Relaxed surfaces of PoTh3O8 (Cm)

Miller indices refer to the conventional cell with roughly a = 6.8 Å, b = 3.9 Å, c = 13.0 Å, beta = 100.1°. A slab's termination, or an adsorbate's site, needn't be the most stable one. Unless it was free, the lattice is the bulk crystal's, which may come from another functional.

A (001) slab (8 O, 1 Po and 3 Th atoms), relaxed in r2SCAN with the first 6 atoms held:
12
Lattice="3.9447 0 0 1.9724 3.4334 0 0 0 26.807" pbc="T T F"
O 3.945 2.237 10.9
Th 1.972 1.104 11.707
O 1.972 3.385 12.518
O 1.972 1.103 14.137
Th 1.972 3.392 14.949
O 3.945 2.247 15.758
O 3.945 0.146 7.835
Po 3.945 2.017 8.591
O 1.972 1.312 9.363
O 1.972 3.396 17.327
Th 3.945 2.25 18.145
O 1.972 1.11 18.905
